Relaxed structures: Fm-3m Ir(100) on P4/nmm LiOH(001)

8 cells of Ir(100) on 5 of LiOH(001), with [010] along [120]; the film is strained by +2.2% and +2.2% in the plane and −1.6% along its normal. The learned potential PET-MAD placed the film on the substrate, for up to three pairs of terminations. DFT then relaxed up to 6 Å on each side of the interface, with the rest of the substrate held and the rest of the film rigid, and the same atoms of each slab alone.

The interface (H50Ir56Li50O50), relaxed in r2SCAN+rVV10:
206
Lattice="3.5046 7.0091 0 -7.0091 3.5046 0 0 0 46.08" pbc="T T F"
H -0.001 1.744 6.714
H -3.505 5.248 6.714
H -0.001 5.248 6.714
H -3.505 8.753 6.714
H 0 8.753 6.714
O 0.003 1.748 7.67
O -3.501 5.253 7.67
O 0.003 5.253 7.67
O -3.501 8.757 7.67
O 0.003 8.757 7.67
Li -1.751 1.75 8.51
Li -3.503 3.501 8.511
Li 0.002 3.501 8.511
Li -5.255 5.254 8.51
Li -1.751 5.254 8.51
Li 1.754 5.254 8.51
Li -3.503 7.006 8.511
Li 0.002 7.006 8.511
Li -1.751 8.759 8.51
Li -3.503 10.51 8.511
O -5.253 3.502 9.354
O -1.749 3.502 9.354
O -5.253 7.006 9.354
O -1.749 7.006 9.354
O 1.756 7.006 9.354
H -5.268 3.493 10.313
H -1.763 3.493 10.313
H 1.741 3.493 10.313
H -1.763 6.997 10.313
H 1.742 6.997 10.313
H -0.009 1.746 10.79
H -3.513 5.251 10.79
H -0.009 5.251 10.79
H -3.513 8.755 10.79
H -0.009 8.755 10.79
O -3.505 1.752 11.75
O 0 1.752 11.75
O -3.505 5.257 11.75
O 0 5.257 11.75
O -3.505 8.761 11.75
Li 0 0 12.592
Li -1.752 1.752 12.592
Li -3.505 3.505 12.592
Li 0 3.505 12.592
Li -5.257 5.257 12.592
Li -1.752 5.257 12.592
Li 1.752 5.257 12.592
Li -3.505 7.009 12.592
Li 0 7.009 12.592
Li -1.752 8.761 12.592
O -5.257 3.505 13.434
O -1.752 3.505 13.434
O 1.752 3.505 13.434
O -1.752 7.009 13.434
O 1.752 7.009 13.434
H -5.257 3.505 14.398
H -1.752 3.505 14.398
H 1.752 3.505 14.398
H -1.752 7.009 14.398
H 1.752 7.009 14.398
H -3.505 1.752 14.872
H 0 1.752 14.872
H -3.505 5.257 14.872
H 0 5.257 14.872
H -3.505 8.761 14.872
O -3.505 1.752 15.836
O 0 1.752 15.836
O -3.505 5.257 15.836
O 0 5.257 15.836
O -3.505 8.761 15.836
Li 0 0 16.679
Li -1.752 1.752 16.679
Li -3.505 3.505 16.679
Li 0 3.505 16.679
Li -5.257 5.257 16.679
Li -1.752 5.257 16.679
Li 1.752 5.257 16.679
Li -3.505 7.009 16.679
Li 0 7.009 16.679
Li -1.752 8.761 16.679
O -5.257 3.505 17.521
O -1.752 3.505 17.521
O 1.752 3.505 17.521
O -1.752 7.009 17.521
O 1.752 7.009 17.521
H -5.257 3.505 18.485
H -1.752 3.505 18.485
H 1.752 3.505 18.485
H -1.752 7.009 18.485
H 1.752 7.009 18.485
H -3.505 1.752 18.959
H 0 1.752 18.959
H -3.505 5.257 18.959
H 0 5.257 18.959
H -3.505 8.761 18.959
O -3.505 1.752 19.923
O 0 1.752 19.923
O -3.505 5.257 19.923
O 0 5.257 19.923
O -3.505 8.761 19.923
Li 0 0 20.765
Li -1.752 1.752 20.765
Li -3.505 3.505 20.765
Li 0 3.505 20.765
Li -5.257 5.257 20.765
Li -1.752 5.257 20.765
Li 1.752 5.257 20.765
Li -3.505 7.009 20.765
Li 0 7.009 20.765
Li -1.752 8.761 20.765
O -5.257 3.505 21.607
O -1.752 3.505 21.607
O 1.752 3.505 21.607
O -1.752 7.009 21.607
O 1.752 7.009 21.607
H 1.319 3.304 22.448
H -5.087 3.617 22.547
H -1.608 3.38 22.55
H 1.727 6.918 22.563
H -1.71 7.017 22.568
H -0.118 1.607 22.775
H -3.037 4.928 22.897
H -3.07 9.207 22.886
H -0.257 5.566 23.1
H -0.241 8.54 23.099
Li -3.858 7.089 23.633
O 0.018 1.873 23.688
O -3.393 5.239 23.736
O -3.391 8.902 23.742
O -0.11 5.436 24.04
O -0.121 8.695 24.039
Li -5.185 5.302 24.501
Li 0.053 0.131 24.633
Li -1.755 1.766 24.608
Li 1.799 5.393 24.594
Li -3.509 3.497 24.722
Li 0.016 3.592 24.684
Li -1.838 5.299 24.955
Li -1.842 8.826 24.957
O -5.09 7.078 25.113
Li -0.019 7.061 25.092
O -5.26 3.656 25.437
O -1.736 3.477 25.454
O 1.851 7.084 25.451
H -2.934 7.062 25.899
O -1.966 7.062 26.009
H -5.078 7.083 26.087
H -1.825 3.155 26.366
H -5.259 3.969 26.355
H 2.158 7.034 26.37
Ir -1.818 7.036 28.123
Ir -0.073 1.779 28.295
Ir -3.581 3.53 28.298
Ir -0.915 4.392 28.268
Ir 1.676 5.262 28.29
Ir -4.483 6.138 28.298
Ir 0.804 7.946 28.278
Ir -2.739 9.675 28.279
Ir -2.677 5.308 30.019
Ir -0.105 6.178 30.021
Ir 2.542 7.031 30.047
Ir -3.562 7.893 30.031
Ir -0.975 8.755 30.026
Ir -1.832 2.663 30.055
Ir 0.798 3.535 30.063
Ir -5.336 4.388 30.057
Ir -3.582 3.532 31.949
Ir -0.078 1.777 31.963
Ir -0.953 4.407 31.965
Ir 1.677 5.282 31.951
Ir -4.456 6.154 31.956
Ir -1.833 7.033 31.967
Ir 0.799 7.907 31.959
Ir -2.707 9.659 31.963
Ir -1.829 2.652 33.826
Ir 0.799 3.529 33.826
Ir -5.334 4.405 33.826
Ir -2.705 5.281 33.826
Ir -0.077 6.157 33.826
Ir 2.551 7.033 33.826
Ir -3.582 7.909 33.826
Ir -0.953 8.786 33.826
Ir -0.076 1.776 35.728
Ir -3.58 3.529 35.728
Ir -0.952 4.405 35.728
Ir 1.677 5.281 35.728
Ir -4.456 6.157 35.728
Ir -1.828 7.033 35.728
Ir 0.8 7.909 35.728
Ir -2.704 9.662 35.728
Ir -1.826 2.651 37.629
Ir 0.802 3.527 37.629
Ir -5.331 4.403 37.629
Ir -2.702 5.279 37.629
Ir -0.074 6.155 37.629
Ir 2.555 7.031 37.629
Ir -3.578 7.907 37.629
Ir -0.95 8.784 37.629
Ir -0.07 1.773 39.406
Ir -3.575 3.525 39.406
Ir -0.946 4.401 39.406
Ir 1.682 5.277 39.406
Ir -4.451 6.153 39.406
Ir -1.823 7.03 39.406
Ir 0.806 7.906 39.406
Ir -2.699 9.658 39.406

The strained slab of Fm-3m Ir(100) alone (Ir56), relaxed in r2SCAN+rVV10:
56
Lattice="3.5046 7.0091 0 -7.0091 3.5046 0 0 0 25.6" pbc="T T F"
Ir -0.08 1.785 7.246
Ir -3.584 3.537 7.246
Ir -0.956 4.413 7.246
Ir 1.673 5.289 7.246
Ir -4.46 6.165 7.246
Ir -1.832 7.042 7.246
Ir 0.796 7.918 7.246
Ir -2.708 9.67 7.246
Ir -1.832 2.661 9.01
Ir 0.796 3.537 9.01
Ir -5.337 4.413 9.01
Ir -2.708 5.289 9.01
Ir -0.08 6.165 9.01
Ir 2.549 7.042 9.01
Ir -3.584 7.918 9.01
Ir -0.956 8.794 9.01
Ir -0.08 1.784 10.938
Ir -3.584 3.537 10.938
Ir -0.956 4.413 10.938
Ir 1.673 5.289 10.938
Ir -4.46 6.165 10.938
Ir -1.832 7.041 10.938
Ir 0.797 7.917 10.938
Ir -2.708 9.67 10.938
Ir -1.832 2.661 12.798
Ir 0.797 3.537 12.798
Ir -5.336 4.413 12.798
Ir -2.708 5.289 12.798
Ir -0.08 6.165 12.798
Ir 2.549 7.041 12.798
Ir -3.584 7.917 12.798
Ir -0.956 8.794 12.798
Ir -0.078 1.784 14.7
Ir -3.583 3.537 14.7
Ir -0.955 4.413 14.7
Ir 1.674 5.289 14.7
Ir -4.459 6.165 14.7
Ir -1.831 7.041 14.7
Ir 0.798 7.918 14.7
Ir -2.707 9.67 14.7
Ir -1.829 2.659 16.601
Ir 0.8 3.535 16.601
Ir -5.333 4.411 16.601
Ir -2.705 5.287 16.601
Ir -0.076 6.163 16.601
Ir 2.552 7.039 16.601
Ir -3.581 7.915 16.601
Ir -0.952 8.792 16.601
Ir -0.073 1.781 18.378
Ir -3.577 3.533 18.378
Ir -0.949 4.409 18.378
Ir 1.679 5.285 18.378
Ir -4.454 6.162 18.378
Ir -1.825 7.038 18.378
Ir 0.803 7.914 18.378
Ir -2.701 9.666 18.378
